Relaxed structures: CsTlClI

The amount of Se in CsTlClI was varied, by putting it in place of one Cl atom in cells of 32 and 16 atoms. In each cell the atoms and the lattice relaxed.

Se substituting for Cl in CsTlClI (P4mm), 12.5% Se, spin-polarized, relaxed in PBE (GPAW):
{"group": "I4mm", "cell": {"a": 14.071, "c": 15.646}, "sites": [["Cl", "2a", 0, 0, 0.5378], ["Cl", "4b", 0, 0.5, 0.0321], ["Cl", "8c", 0.2482, 0.2482, 0.5266], ["Cs", "8d", 0, 0.2472, 0.4962], ["Cs", "8d", 0, 0.2562, 0.994], ["I", "8d", 0, 0.2417, 0.2449], ["I", "8d", 0, 0.2518, 0.7443], ["Se", "2a", 0, 0, 0.0179], ["Tl", "2a", 0, 0, 0.1891], ["Tl", "2a", 0, 0, 0.7275], ["Tl", "4b", 0, 0.5, 0.2205], ["Tl", "8c", 0.25, 0.25, 0.2164]]}

Se substituting for Cl in CsTlClI (P4mm), 25% Se, spin-polarized, relaxed in PBE (GPAW) (doubtful):
{"group": "I4mm", "cell": {"a": 9.928, "c": 15.632}, "sites": [["Cl", "2a", 0, 0, 0.5527], ["Cl", "4b", 0, 0.5, 0.0271], ["Cs", "8c", 0.2417, 0.2417, 0.4949], ["I", "8c", 0.2401, 0.2401, 0.2447], ["Se", "2a", 0, 0, 0.0122], ["Tl", "2a", 0, 0, 0.1839], ["Tl", "2a", 0, 0, 0.7394], ["Tl", "4b", 0, 0.5, 0.2164]]}
